Relaxed crystal structures

Ca3La2N4 (C2/m), relaxed in r2SCAN:
{"group": "C2/m", "cell": {"a": 12.28, "b": 3.741, "c": 9.304, "beta": 126.39}, "sites": [["Ca", "2a", 0, 0, 0], ["Ca", "4i", 0.3739, 0, 0.6357], ["La", "4i", 0.1956, 0, 0.8046], ["N", "4i", 0.224, 0, 0.3105], ["N", "4i", 0.3943, 0, 0.0952]]}

Ca3La2N4 (P-3m1), relaxed in r2SCAN:
{"group": "P-3m1", "cell": {"a": 7.77, "c": 6.395}, "sites": [["La", "1a", 0, 0, 0], ["La", "3e", 0.5, 0, 0], ["Ca", "6i", 0.179, 0.821, 0.613], ["N", "6i", 0.1578, 0.8422, 0.2368], ["N", "2d", "1/3", "2/3", 0.7968]]}

Ca3La2N4 (C2/m), no spin, relaxed in r2SCAN:
{"group": "C2/m", "cell": {"a": 6.417, "b": 11.111, "c": 29.681, "beta": 94.16}, "sites": [["N", "2a", 0, 0, 0], ["Ca", "4i", 0.3181, 0, 0.0557], ["Ca", "8j", 0.369, 0.3503, 0.0557], ["N", "4i", 0.6995, 0, 0.098], ["N", "8j", 0.6996, 0.3333, 0.098], ["La", "4i", 0.0502, 0, 0.1494], ["La", "8j", 0.0502, 0.3333, 0.1494], ["N", "4i", 0.4009, 0, 0.2008], ["N", "8j", 0.4008, 0.3333, 0.2008], ["Ca", "4i", 0.7821, 0, 0.2431], ["Ca", "8j", 0.7315, 0.3502, 0.2431], ["N", "4i", 0.1005, 0, 0.2988], ["Ca", "4i", 0.416, 0, 0.3542], ["Ca", "8j", 0.47, 0.3521, 0.3541], ["N", "4i", 0.7884, 0, 0.3954], ["N", "8j", 0.8023, 0.33, 0.3961], ["La", "4i", 0.1564, 0, 0.4522], ["La", "8j", 0.1498, 0.3326, 0.4449], ["N", "2d", 0, 0.5, 0.5], ["N", "4h", 0, 0.1591, 0.5]]}

Ca3La2N4 (Cc), relaxed in r2SCAN:
{"group": "Cc", "cell": {"a": 6.528, "b": 17.904, "c": 6.49, "beta": 112.47}, "sites": [["Ca", "4a", 0.285, 0.0561, 0], ["Ca", "4a", 0.677, 0.0589, 0.5151], ["Ca", "4a", 0.2444, 0.1553, 0.5551], ["La", "4a", 0.7381, 0.1514, 1.0107], ["La", "4a", 0.2473, 0.2499, 0.0309], ["N", "4a", 0.4825, 0.0494, 0.7596], ["N", "4a", -0.0156, 0.1426, 0.7667], ["N", "4a", 0.5112, 0.1516, 0.2413], ["N", "4a", 0.0152, 0.2532, 0.287]]}

Ca3La2N4 (P-1), relaxed in r2SCAN:
{"group": "P-1", "cell": {"a": 6.439, "b": 7.398, "c": 9.191, "alpha": 89.97, "beta": 122.08, "gamma": 73.36}, "sites": [["La", "1a", 0, 0, 0], ["La", "1c", 0, 0.5, 0], ["Ca", "2i", 0.7459, 0.8117, 0.6227], ["Ca", "2i", 0.7426, 0.3163, 0.6258], ["La", "2i", 0.3896, 0.8974, 0.8047], ["Ca", "2i", 0.4082, 0.4001, 0.8184], ["N", "2i", 0.4369, 0.8909, 0.3051], ["N", "2i", 0.4372, 0.3907, 0.3064], ["N", "2i", 0.7918, 0.8024, 0.0886], ["N", "2i", 0.8221, 0.2915, 0.113]]}

Ca3La2N4 (Cm), relaxed in r2SCAN:
{"group": "Cm", "cell": {"a": 6.36, "b": 18.498, "c": 6.25, "beta": 109.16}, "sites": [["Ca", "2a", 0.78, 0, 0.28], ["Ca", "2a", 0.2083, 0, 0.7166], ["Ca", "4b", 0.7731, 0.0961, 0.7232], ["Ca", "4b", 0.2053, 0.2128, 0.7183], ["La", "4b", 0.2292, 0.0985, 0.2592], ["La", "4b", 0.7443, 0.2066, 0.2321], ["N", "2a", -0.0147, 0, -0.0133], ["N", "2a", 0.4947, 0, 0.4775], ["N", "4b", 0.0045, 0.097, 0.4886], ["N", "4b", -0.0154, 0.2014, -0.0143], ["N", "4b", 0.4623, 0.2042, 0.4591]]}

Ca3La2N4 (C2/m), relaxed in r2SCAN:
{"group": "C2/m", "cell": {"a": 11.936, "b": 3.602, "c": 16.216, "beta": 112.93}, "sites": [["La", "2a", 0, 0, 0], ["Ca", "4i", 0.3214, 0, 0.0886], ["Ca", "4i", 0.6368, 0, 0.1975], ["La", "4i", 0.4388, 0, 0.2961], ["Ca", "4i", 0.2268, 0, 0.4036], ["La", "2c", 0, 0, 0.5], ["N", "4i", 0.6614, 0, 0.0544], ["N", "4i", 0.9935, 0, 0.1841], ["N", "4i", 0.827, 0, 0.3382], ["N", "4i", 0.6007, 0, 0.4373]]}

Ca3La2N4 (Pnnm), relaxed in r2SCAN:
{"group": "Pnnm", "cell": {"a": 5.763, "b": 15.125, "c": 3.654}, "sites": [["Ca", "2b", 0, 0, 0.5], ["Ca", "4g", 0.3667, 0.0902, 0], ["La", "4g", 0.331, 0.3094, 0], ["N", "4g", 0.7769, 0.0738, 0], ["N", "4g", 0.7547, 0.3175, 0]]}

Ca3La2N4 (Cmc21), relaxed in r2SCAN:
{"group": "Cmc2_1", "cell": {"a": 3.611, "b": 11.959, "c": 14.838}, "sites": [["N", "4a", 0, 0.9988, 0], ["N", "4a", 0, 0.2675, 0.1172], ["N", "4a", 0, 0.7184, 0.9014], ["N", "4a", 0, 0.5327, 0.2424], ["Ca", "4a", 0, 0.1663, 0.2623], ["La", "4a", 0, 0.6364, 0.0687], ["Ca", "4a", 0, 0.3541, 0.965], ["Ca", "4a", 0, 0.9088, 0.1487], ["La", "4a", 0, 0.0867, 0.8609]]}

Ca3La2N4 (Cm), relaxed in r2SCAN:
{"group": "Cm", "cell": {"a": 12.041, "b": 3.649, "c": 9.09, "beta": 119.53}, "sites": [["La", "2a", 0, 0, 0], ["La", "2a", 0.3768, 0, 0.6014], ["Ca", "2a", 0.6111, 0, 0.3589], ["Ca", "2a", 0.2028, 0, 0.8163], ["Ca", "2a", 0.787, 0, 0.1634], ["N", "2a", 0.2046, 0, 0.2888], ["N", "2a", 0.7848, 0, 0.6693], ["N", "2a", 0.4034, 0, 0.0952], ["N", "2a", 0.5846, 0, 0.8679]]}

Ca3La2N4 (C2/c), relaxed in r2SCAN:
{"group": "C2/c", "cell": {"a": 6.396, "b": 17.969, "c": 6.323, "beta": 109.65}, "sites": [["Ca", "8f", 0.2948, 0.0583, 0.9993], ["La", "8f", 0.7457, 0.1521, 0.986], ["Ca", "4c", 0.25, 0.25, 0], ["N", "4e", 0, 0.4461, 0.25], ["N", "4e", 0, 0.8662, 0.25], ["N", "4e", 0, 0.6492, 0.25], ["N", "4e", 0, 0.2601, 0.25]]}
